Relaxed structures from a DFT study of the Σ27 (115)[1-10] symmetric tilt grain boundary in fluorite CoSi2

They can include metastable forms and reference structures, such as a clean host or a free molecule. Learned potentials proposed many of the starting structures, and made any amorphous part.

One form of the boundary (50 Co and 100 Si atoms), relaxed in r2SCAN:
150
Lattice="7.5173 0 0 -1.8793 9.7653 0 0 0 25.6637" pbc="T T T"
Co 0.954 8.568 0.324
Co 4.684 8.571 0.327
Si 2.821 4.6 0.49
Si 6.578 4.605 0.466
Si 0.944 6.378 0.996
Si 4.694 6.38 0.997
Co 2.818 2.42 1.187
Co 6.577 2.415 1.166
Si -0.94 8.227 1.59
Si 2.82 8.207 1.624
Si 2.823 0.275 2.047
Si 6.573 0.275 2.056
Co -0.941 6.01 2.336
Si 0.935 2.024 2.362
Si 4.701 2.015 2.374
Co 2.822 5.981 2.38
Si 6.575 3.734 3.023
Si 2.817 3.727 3.074
Co 0.948 0.022 3.487
Si 0.951 5.694 3.504
Si 4.689 5.702 3.512
Co 2.811 9.752 3.497
Si -0.95 7.474 4.118
Si 2.83 7.411 4.192
Co 0.908 2.95 4.401
Co 4.719 2.969 4.402
Si 0.936 9.108 4.461
Si 4.702 9.18 4.486
Si 0.264 4.829 5.543
Si 2.815 2.946 5.581
Si 5.372 4.846 5.551
Co 0.916 7.008 5.573
Co 4.727 7.057 5.6
Si 1.065 0.937 5.739
Si 4.57 0.938 5.74
Si 6.572 2.664 5.745
Si 0.938 8.976 6.782
Si 4.702 9.141 6.782
Co 0.965 3.21 6.931
Co 4.668 3.216 6.93
Si 2.833 7.292 7.029
Si -0.955 7.333 7.095
Co 2.822 1.55 7.43
Si 4.679 5.542 7.696
Si 0.96 5.55 7.687
Co -0.912 9.578 7.837
Co 2.792 9.558 7.823
Si 2.817 3.769 8.24
Si 6.576 3.666 8.269
Si 0.871 1.917 8.82
Si 4.766 1.91 8.812
Co -0.942 5.904 8.888
Co 2.821 5.927 8.881
Si 6.575 0.132 9.209
Si 2.821 0.055 9.275
Si -0.939 8.077 9.692
Si 2.818 8.085 9.684
Co 2.819 2.238 9.969
Co 6.575 2.268 10.085
Si 0.939 6.261 10.228
Si 4.698 6.267 10.227
Si 2.819 4.449 10.729
Si 6.575 4.47 10.751
Co 4.696 8.457 10.95
Co 0.941 8.428 10.991
Si 0.962 2.614 11.325
Si 4.674 2.621 11.324
Si 2.819 0.834 11.832
Si 6.577 0.835 11.859
Co 0.952 4.797 12.015
Co 4.684 4.809 12.017
Si -0.944 8.815 12.25
Si 2.823 8.809 12.259
Si 0.944 6.968 12.747
Si 4.696 6.988 12.73
Co 0.954 1.194 13.159
Co 4.684 1.198 13.156
Si -0.94 5.161 13.297
Si 2.817 5.166 13.321
Si 0.944 3.385 13.829
Si 4.694 3.388 13.828
Co 2.82 7.346 14.019
Co -0.939 7.35 13.998
Si 6.578 1.538 14.422
Si 2.818 1.558 14.455
Si -0.935 9.49 14.888
Si 2.815 9.49 14.879
Co 2.816 3.785 15.211
Co 6.579 3.755 15.167
Si 4.703 7.741 15.194
Si 0.937 7.751 15.206
Si -0.937 6.031 15.855
Si 2.821 6.038 15.906
Co 2.827 0.013 16.329
Si 0.949 4.063 16.344
Si 4.687 4.072 16.336
Co 4.69 9.744 16.319
Si 6.588 2.291 16.95
Si 2.808 2.355 17.024
Co 0.919 6.797 17.234
Co 4.73 6.815 17.233
Si 0.935 0.586 17.318
Si 4.702 0.657 17.293
Co 0.911 2.708 18.432
Co 4.722 2.757 18.405
Si 0.266 4.919 18.383
Si 5.374 4.936 18.375
Si 2.823 6.819 18.413
Si -0.934 7.101 18.576
Si 1.068 8.828 18.571
Si 4.573 8.828 18.571
Si 0.936 0.624 19.614
Si 4.7 0.79 19.613
Co 0.97 6.55 19.762
Co 4.673 6.555 19.763
Si 6.593 2.432 19.927
Si 2.805 2.473 19.861
Co 2.816 8.215 20.262
Si 0.959 4.223 20.528
Si 4.678 4.215 20.518
Co 2.846 0.207 20.655
Co 6.55 0.187 20.669
Si 2.821 5.996 21.072
Si -0.938 6.099 21.101
Si 0.872 7.856 21.644
Co 2.817 3.838 21.713
Co 6.58 3.862 21.72
Si 4.767 7.848 21.652
Si -0.937 9.634 22.041
Si 2.816 9.711 22.107
Si 2.82 1.68 22.516
Si 6.577 1.688 22.524
Co 2.819 7.527 22.801
Co -0.937 7.497 22.917
Si 0.94 3.499 23.059
Si 4.699 3.504 23.06
Si -0.937 5.296 23.583
Si 2.819 5.316 23.56
Co 0.942 1.308 23.782
Co 4.697 1.337 23.823
Si 0.964 7.145 24.156
Si 4.676 7.151 24.157
Si -0.939 8.931 24.691
Si 2.819 8.931 24.664
Co 0.954 4.957 24.848
Co 4.686 4.968 24.847
Si 6.582 0.95 25.082
Si 2.815 0.956 25.091
Si 0.942 2.777 25.561
Si 4.694 2.797 25.579

One form of the boundary (24 Co and 48 Si atoms), relaxed in r2SCAN:
72
Lattice="3.7587 0 0 1.8793 9.7653 0 0 0 25.1937" pbc="T T T"
Si 3.759 3.995 0.331
Co 1.879 0 0.524
Si 1.879 5.771 0.716
Si 3.759 7.598 1.206
Co 1.879 3.614 1.614
Si 1.879 9.433 1.814
Si 1.879 1.423 2.394
Co 1.879 7.243 2.463
Si 3.759 3.254 2.911
Si 1.879 5.106 3.303
Co 3.759 1.055 3.697
Si 3.759 6.882 3.673
Si 1.879 8.62 4.325
Co 3.759 4.829 4.681
Si 1.879 0.619 5.054
Si 3.759 2.468 5.461
Co 3.759 8.032 5.588
Si 1.879 4.277 5.673
Co 1.879 2.236 6.822
Si 3.759 5.842 6.822
Si 1.879 8.027 6.822
Si 1.879 4.277 7.971
Co 3.759 8.032 8.056
Si 3.759 2.468 8.183
Si 1.879 0.619 8.59
Co 3.759 4.829 8.963
Si 1.879 8.62 9.319
Co 3.759 1.055 9.947
Si 3.759 6.882 9.971
Si 1.879 5.106 10.341
Si 3.759 3.254 10.733
Co 1.879 7.243 11.181
Si 1.879 1.423 11.25
Si 1.879 9.433 11.83
Co 1.879 3.614 12.03
Si 3.759 7.598 12.439
Si 1.879 5.771 12.928
Co 1.879 0 13.121
Si 3.759 3.995 13.313
Si 1.879 2.168 13.802
Co 3.759 6.151 14.211
Si 3.759 0.333 14.411
Si 3.759 8.342 14.991
Co 3.759 2.522 15.06
Si 1.879 6.512 15.508
Si 3.759 4.659 15.9
Si 1.879 2.883 16.27
Co 1.879 8.71 16.294
Si 3.759 1.145 16.922
Co 1.879 4.936 17.278
Si 3.759 9.147 17.651
Si 1.879 7.297 18.058
Co 1.879 1.733 18.185
Si 3.759 5.489 18.27
Si 3.759 1.739 19.419
Si 1.879 3.923 19.419
Co 3.759 7.529 19.419
Si 3.759 5.489 20.568
Co 1.879 1.733 20.653
Si 1.879 7.297 20.78
Si 3.759 9.147 21.187
Co 1.879 4.936 21.56
Si 3.759 1.145 21.916
Co 1.879 8.71 22.544
Si 1.879 2.883 22.568
Si 3.759 4.659 22.938
Si 1.879 6.512 23.33
Co 3.759 2.522 23.778
Si 3.759 8.342 23.847
Si 3.759 0.333 24.427
Co 3.759 6.151 24.627
Si 1.879 2.168 25.035

One form of the boundary (48 Co and 96 Si atoms), relaxed in r2SCAN:
144
Lattice="7.5173 0 0 -1.8793 9.7653 0 0 0 25.0297" pbc="T T T"
Si 1.881 4.383 0.329
Si 5.637 4.377 0.304
Co -0.003 0.295 0.448
Co 3.762 0.303 0.46
Si -0.001 6.172 0.799
Si 3.76 6.177 0.809
Si 1.878 7.944 1.364
Si 5.639 7.94 1.359
Co -0.002 3.988 1.577
Co 3.761 4.003 1.586
Si -0.002 9.715 1.749
Si 3.761 9.726 1.746
Si 0.002 1.779 2.223
Si 3.758 1.794 2.237
Co 0 7.568 2.635
Co 3.76 7.59 2.638
Si 1.876 3.656 2.878
Si 5.641 3.664 2.877
Si 0 5.4 3.369
Si 3.759 5.436 3.394
Co 1.873 1.445 3.469
Co 5.646 1.456 3.468
Si 1.885 7.264 3.976
Si 5.633 7.265 3.979
Si -0.001 9.052 4.359
Si 3.759 9.078 4.357
Si 0 1.059 4.7
Si 3.76 1.082 4.699
Co 1.905 5.022 4.756
Co 5.613 5.024 4.756
Si 1.809 2.711 5.393
Si 5.709 2.715 5.392
Si 3.759 4.367 5.726
Co 1.88 8.862 5.701
Co 5.634 8.86 5.712
Si 0.001 5.441 5.838
Co 3.761 2.15 6.681
Si -0.004 7.718 6.665
Si 3.762 8.006 6.741
Co -0.004 1.984 6.755
Si 2.039 5.713 7.127
Si 5.479 5.705 7.125
Si -0.001 4.001 7.804
Co 1.911 7.858 7.938
Si 3.76 3.944 8.017
Co 5.608 7.837 7.951
Si 1.868 2.169 8.058
Si 5.648 2.164 8.069
Si 0 0.351 8.421
Si 3.758 0.392 8.379
Co 1.871 4.352 9.016
Co 5.647 4.351 9.02
Si 0.002 8.26 9.197
Si 3.757 8.273 9.272
Co 1.89 0.709 9.796
Co 5.627 0.723 9.823
Si 1.883 6.529 9.777
Si 5.634 6.523 9.787
Si 0.002 4.703 10.291
Si 3.757 4.714 10.35
Si 1.875 2.845 10.745
Si 5.642 2.852 10.754
Si 0.005 1.072 11.101
Si 3.753 1.073 11.117
Co 0.002 6.868 11.05
Co 3.757 6.865 11.083
Si 0.001 9.082 11.683
Si 3.756 9.09 11.702
Co 0.003 3.202 12.038
Co 3.755 3.197 12.045
Si 1.871 7.244 12.303
Si 5.646 7.25 12.296
Si 0.001 5.388 12.819
Si 3.757 5.382 12.844
Co 1.876 9.462 12.975
Co 5.641 9.47 12.963
Si 1.878 3.588 13.324
Si 5.639 3.594 13.314
Si -0.001 1.825 13.874
Si 3.76 1.822 13.879
Co 1.877 5.762 14.101
Co 5.64 5.777 14.092
Si 1.877 0.04 14.261
Si 5.64 0.05 14.264
Si 5.636 7.986 14.738
Si 1.88 7.971 14.752
Co 1.878 2.176 15.153
Co 5.638 2.197 15.15
Si -0.004 6.101 15.391
Si 3.762 6.109 15.393
Si 1.879 4.33 15.909
Si 5.638 4.365 15.884
Co -0.008 8.309 15.983
Co 3.765 8.321 15.984
Si 0.005 2.501 16.493
Si 3.753 2.502 16.491
Si 1.879 0.688 16.872
Si 5.639 0.714 16.874
Si 1.878 8.683 17.214
Si 5.638 8.706 17.215
Co 0.025 4.741 17.271
Co 3.733 4.743 17.271
Si -0.071 7.05 17.907
Si 3.829 7.054 17.908
Co 0.004 0.905 18.226
Co 3.758 0.903 18.216
Si 1.879 5.398 18.24
Si 5.637 4.325 18.353
Si 5.642 2.047 19.18
Co 1.877 7.616 19.196
Si 1.876 1.76 19.255
Co 5.642 7.781 19.27
Si 0.159 4.061 19.64
Si 3.599 4.052 19.642
Si 5.639 5.765 20.319
Co 0.03 1.929 20.466
Co 3.727 1.908 20.453
Si 1.878 5.821 20.532
Si -0.01 7.601 20.583
Si 3.77 7.596 20.573
Si 1.88 9.373 20.893
Si 5.638 9.414 20.936
Co -0.009 5.414 21.535
Co 3.767 5.413 21.531
Si 5.636 1.506 21.712
Si 1.881 1.492 21.787
Si 0.004 3.242 22.302
Si 3.755 3.237 22.292
Co 0.011 9.042 22.338
Co 3.748 9.057 22.311
Si 5.636 5.062 22.806
Si 1.881 5.051 22.865
Si -0.004 6.913 23.269
Si 3.763 6.921 23.26
Co 1.881 2.901 23.598
Co 5.636 2.897 23.565
Si 1.885 8.692 23.632
Si 5.633 8.694 23.616
Si 1.882 0.676 24.217
Si 5.637 0.683 24.197
Co 1.883 6.568 24.56
Co 5.635 6.563 24.553
Si -0.008 2.515 24.81
Si 3.767 2.521 24.818

One form of the boundary (24 Co and 48 Si atoms), relaxed in r2SCAN:
72
Lattice="3.7587 0 0 1.8793 9.7653 0 0 0 25.1935" pbc="T T T"
Si 0.94 2.715 0.183
Co 4.698 8.497 0.592
Si 2.819 4.55 0.791
Co 2.819 2.36 1.441
Si 4.698 6.306 1.371
Si 2.819 8.136 1.889
Si 2.819 0.224 2.281
Si 0.94 1.999 2.651
Co 2.819 5.938 2.675
Si 2.819 3.738 3.303
Co 2.819 9.712 3.659
Si 4.698 5.501 4.031
Si 2.819 7.351 4.439
Co 0.94 3.149 4.566
Si 4.698 9.159 4.651
Si 0.94 0.959 5.8
Si 2.819 3.144 5.8
Co 4.698 7.119 5.8
Si 4.698 9.159 6.949
Co 0.94 3.149 7.033
Si 2.819 7.351 7.161
Si 4.698 5.501 7.568
Co 2.819 9.712 7.941
Si 2.819 3.738 8.297
Si 0.94 1.999 8.948
Co 2.819 5.938 8.924
Si 2.819 0.224 9.319
Si 2.819 8.136 9.711
Co 2.819 2.36 10.159
Si 4.698 6.306 10.228
Si 2.819 4.55 10.808
Co 4.698 8.497 11.008
Si 0.94 2.715 11.416
Si 2.819 0.888 11.906
Co 0.94 4.883 12.098
Si 2.819 8.877 12.29
Si 4.698 7.05 12.78
Co 0.94 1.268 13.188
Si 2.819 5.215 13.388
Si 0.94 3.459 13.968
Co 2.819 7.405 14.037
Si 2.819 1.629 14.486
Si 2.819 9.542 14.878
Si 4.698 7.766 15.248
Co 2.819 3.828 15.272
Si 2.819 6.028 15.899
Co 2.819 0.053 16.255
Si 0.94 4.264 16.628
Si 2.819 2.414 17.035
Si 0.94 0.606 17.248
Co 4.698 6.616 17.163
Co 0.94 2.646 18.396
Si 2.819 6.621 18.396
Si 4.698 8.806 18.396
Si 0.94 0.606 19.545
Co 4.698 6.616 19.63
Si 2.819 2.414 19.758
Si 0.94 4.264 20.165
Co 2.819 0.053 20.537
Si 2.819 6.028 20.893
Co 2.819 3.828 21.521
Si 4.698 7.766 21.545
Si 2.819 9.542 21.915
Si 2.819 1.629 22.307
Si 0.94 3.459 22.825
Co 2.819 7.405 22.755
Si 2.819 5.215 23.405
Co 0.94 1.268 23.604
Si 4.698 7.05 24.013
Si 2.819 8.877 24.503
Co 0.94 4.883 24.695
Si 2.819 0.888 24.887

One form of the boundary (50 Co and 100 Si atoms), relaxed in r2SCAN:
150
Lattice="7.5173 0 0 -1.8793 9.7653 0 0 0 25.6719" pbc="T T T"
Si 1.886 3.919 0.377
Si 5.633 3.917 0.373
Co 1.874 9.679 0.616
Co 5.645 9.668 0.612
Si 0 5.703 0.79
Si 3.76 5.709 0.776
Si 1.861 7.49 1.302
Si 5.66 7.486 1.301
Co -0.003 3.53 1.637
Co 3.763 3.563 1.68
Si 0 9.322 1.89
Si 3.76 9.34 1.889
Si 0 1.364 2.401
Si 3.758 1.373 2.403
Co -0.001 7.106 2.645
Co 3.763 7.148 2.555
Si 1.879 3.195 2.934
Si 5.64 3.173 2.948
Si -0.003 4.924 3.348
Si 3.762 5.006 3.413
Co 1.881 1.034 3.738
Co 5.635 1.002 3.756
Si 1.95 6.795 3.815
Si 5.569 6.785 3.823
Si 3.76 8.543 4.409
Si 0 8.626 4.359
Co 1.857 4.689 4.789
Co 5.663 4.66 4.796
Si -0.025 0.649 4.943
Si 3.781 0.645 4.937
Co -0.007 6.423 5.172
Si 1.886 2.446 5.543
Si 5.635 2.397 5.593
Co 1.879 8.068 5.719
Co 5.641 8.072 5.722
Si 3.759 4.22 5.827
Si 0.003 4.106 5.854
Si 1.901 5.82 6.872
Si 5.625 5.822 6.866
Si 3.763 7.849 6.947
Co 3.744 2.19 7.037
Co 0.017 2.127 7.06
Si 0.003 7.551 7.107
Si -1.18 9.729 7.08
Si 1.21 9.733 7.085
Si 3.758 4.307 8.138
Si 0.002 4.244 8.16
Co 1.907 7.858 8.244
Co 5.621 7.89 8.254
Si 5.637 2.54 8.449
Si 1.881 2.597 8.506
Si -0.028 0.786 9.125
Si 3.777 0.834 9.118
Co 1.874 4.917 9.133
Co 5.644 4.894 9.126
Si 0.005 8.633 9.607
Si 3.757 8.628 9.577
Co 1.879 1.133 10.288
Co 5.632 1.12 10.271
Si 1.888 6.918 10.274
Si 5.631 6.912 10.267
Si -0.003 5.172 10.58
Si 3.762 5.168 10.573
Si 5.637 3.342 11.011
Si 1.878 3.353 11.035
Co 0.003 7.311 11.455
Co 3.758 7.307 11.465
Si -0.001 1.511 11.633
Si 3.755 1.508 11.64
Si 3.756 9.491 12.149
Si 0.001 9.5 12.166
Co -0.011 3.701 12.305
Co 3.767 3.7 12.305
Si 1.878 7.672 12.739
Si 5.641 7.692 12.718
Si 0.005 5.849 13.209
Si 3.752 5.846 13.213
Co -0.007 0.097 13.448
Co 3.764 0.086 13.452
Si 1.878 4.056 13.612
Si 5.638 4.062 13.626
Si -0.022 2.279 14.137
Si 3.777 2.275 14.138
Co 1.875 6.202 14.516
Co 5.641 6.235 14.473
Si 1.878 0.425 14.725
Si 5.638 0.444 14.726
Si 1.88 8.392 15.239
Si 5.638 8.401 15.237
Co 1.875 2.618 15.391
Co 5.639 2.66 15.481
Si -0.002 6.593 15.784
Si 3.759 6.57 15.77
Si 1.876 4.759 16.249
Si 5.641 4.841 16.184
Co 3.757 8.732 16.574
Co 0.003 8.763 16.592
Si 0.069 2.981 16.659
Si 3.688 2.971 16.651
Si 5.638 1.14 17.195
Si 1.878 1.222 17.245
Co -0.025 5.105 17.632
Co 3.781 5.076 17.625
Si 1.857 9.121 17.773
Si 5.663 9.116 17.779
Co 5.645 3.342 18.008
Si 3.752 7.32 18.379
Si 0.003 7.369 18.429
Co -0.003 1.694 18.558
Co 3.759 1.698 18.555
Si 1.879 5.545 18.663
Si 5.635 5.66 18.69
Si 0.013 3.943 19.702
Si 3.737 3.946 19.708
Si 1.875 1.916 19.783
Si 4.428 0.033 19.921
Si 6.818 0.036 19.916
Si 5.635 2.215 19.943
Co 1.894 7.575 19.873
Co 5.621 7.638 19.896
Si 1.88 5.458 20.974
Si 5.636 5.522 20.996
Co 0.017 1.876 21.09
Co 3.731 1.908 21.08
Si 0.001 7.225 21.285
Si 3.757 7.168 21.342
Co 3.764 4.848 21.968
Co -0.006 4.871 21.962
Si 1.861 8.931 21.954
Si 5.666 8.979 21.961
Si 1.881 1.137 22.413
Si 5.633 1.132 22.443
Si 3.75 2.848 23.11
Si 0.007 2.854 23.103
Co 0.006 8.645 23.107
Co 3.759 8.632 23.123
Si 1.876 4.598 23.409
Si 5.641 4.593 23.416
Si 0.001 6.423 23.847
Si 3.76 6.412 23.871
Co 1.88 2.458 24.301
Co 5.635 2.454 24.291
Si 1.883 8.257 24.476
Si 5.639 8.255 24.469
Si 1.882 0.275 24.985
Si 5.637 0.265 25.002
Co 1.871 6.065 25.141
Co 5.649 6.065 25.141
Si -0.003 2.073 25.554
Si 3.76 2.094 25.575

The cleaved cell (24 Co and 48 Si atoms, net moment 2 μB), relaxed in r2SCAN:
72
Lattice="3.7587 0 0 1.8793 9.7653 0 0 0 38.1937" pbc="T T F"
Si 2.821 3.138 6.998
Co 4.7 7.095 7.225
Si 0.941 1.247 7.501
Si 4.7 9.281 7.866
Co 0.941 3.428 8.074
Si 2.821 7.395 8.464
Si 4.7 5.568 8.939
Co 2.821 9.593 9.216
Si 2.821 3.801 9.442
Si 0.941 2.023 9.947
Co 2.821 5.929 10.253
Si 2.821 0.179 10.46
Si 2.821 8.116 10.969
Co 2.821 2.347 11.213
Si 4.7 6.31 11.506
Si 2.821 4.49 12.044
Co 4.7 8.514 12.229
Si 0.941 2.687 12.54
Si 2.821 0.927 13.046
Co 0.941 4.848 13.311
Si 2.821 8.897 13.496
Si 4.7 7.032 13.988
Co 0.941 1.282 14.359
Si 2.821 5.191 14.595
Si 0.941 3.445 15.162
Co 2.821 7.395 15.227
Si 2.821 1.617 15.654
Si 2.821 9.543 16.051
Si 4.7 7.751 16.436
Co 2.821 3.81 16.472
Si 2.821 6.015 17.083
Co 2.821 0.039 17.434
Si 0.941 4.239 17.829
Si 2.821 2.391 18.225
Si 0.941 0.584 18.432
Co 4.7 6.599 18.353
Co 0.941 2.619 19.587
Si 2.821 6.606 19.581
Si 4.7 8.788 19.578
Si 0.941 0.574 20.729
Co 4.7 6.588 20.817
Si 2.821 2.384 20.938
Si 0.941 4.234 21.346
Co 2.821 0.031 21.73
Si 2.821 5.999 22.077
Co 2.821 3.799 22.692
Si 4.7 7.741 22.73
Si 2.821 9.525 23.11
Si 2.821 1.605 23.503
Co 2.821 7.376 23.933
Si 0.941 3.425 23.992
Si 2.821 5.181 24.574
Co 0.941 1.261 24.806
Si 4.7 7.025 25.181
Si 2.821 8.867 25.663
Co 0.941 4.828 25.857
Si 2.821 0.888 26.079
Si 0.941 2.667 26.624
Co 4.7 8.505 26.956
Si 2.821 4.448 27.138
Si 4.7 6.285 27.645
Co 2.821 2.281 27.902
Si 2.821 8.167 28.217
Si 2.821 0.164 28.735
Co 2.821 5.949 28.865
Si 0.941 1.916 29.198
Si 2.821 3.773 29.683
Co 2.821 9.54 30.124
Si 4.7 5.674 30.266
Si 2.821 7.342 30.616
Co 0.941 3.472 30.888
Si 4.7 9.435 31.196

The cleaved cell (24 Co and 48 Si atoms), relaxed in r2SCAN:
72
Lattice="3.7587 0 0 1.8793 9.7653 0 0 0 38.1937" pbc="T T F"
Co 4.7 6.931 6.69
Si 4.7 9.021 7.451
Co 0.941 3.412 7.669
Si 2.821 7.338 7.834
Si 4.7 5.518 8.404
Co 2.821 9.593 8.5
Si 2.821 3.777 8.856
Si 0.941 1.954 9.362
Co 2.821 5.952 9.679
Si 2.821 0.207 9.832
Si 2.821 8.164 10.32
Co 2.821 2.327 10.666
Si 4.7 6.331 10.906
Si 2.821 4.478 11.433
Co 4.7 8.53 11.594
Si 0.941 2.691 11.933
Si 2.821 0.916 12.473
Co 0.941 4.858 12.693
Si 2.821 8.895 12.881
Si 4.7 7.052 13.377
Co 0.941 1.285 13.754
Si 2.821 5.21 13.985
Si 0.941 3.452 14.558
Co 2.821 7.41 14.622
Si 2.821 1.632 15.056
Si 2.821 9.552 15.448
Si 4.7 7.764 15.831
Co 2.821 3.827 15.861
Si 2.821 6.026 16.474
Co 2.821 0.056 16.826
Si 0.941 4.249 17.22
Si 2.821 2.411 17.618
Co 4.7 6.602 17.74
Si 0.941 0.598 17.826
Co 0.941 2.633 18.977
Si 2.821 6.612 18.98
Si 4.7 8.802 18.971
Si 0.941 0.59 20.122
Co 4.7 6.605 20.205
Si 2.821 2.398 20.34
Si 0.941 4.246 20.737
Co 2.821 0.038 21.118
Si 2.821 6.014 21.478
Co 2.821 3.814 22.099
Si 4.7 7.752 22.121
Si 2.821 9.54 22.504
Si 2.821 1.621 22.9
Co 2.821 7.39 23.33
Si 0.941 3.459 23.423
Si 2.821 5.195 23.98
Co 0.941 1.283 24.191
Si 4.7 7.036 24.568
Si 2.821 8.898 25.051
Co 0.941 4.87 25.284
Si 2.821 0.927 25.496
Si 0.941 2.691 26.005
Co 4.7 8.509 26.32
Si 2.821 4.52 26.562
Si 4.7 6.313 27.085
Co 2.821 2.349 27.322
Si 2.821 8.125 27.571
Si 2.821 0.193 28.078
Co 2.821 5.964 28.406
Si 0.941 2.007 28.598
Si 2.821 3.779 29.09
Co 2.821 9.595 29.332
Si 4.7 5.539 29.646
Si 2.821 7.465 30.081
Co 0.941 3.428 30.437
Si 4.7 9.223 30.614
Si 0.941 1.239 31.102
Si 2.821 3.023 31.504
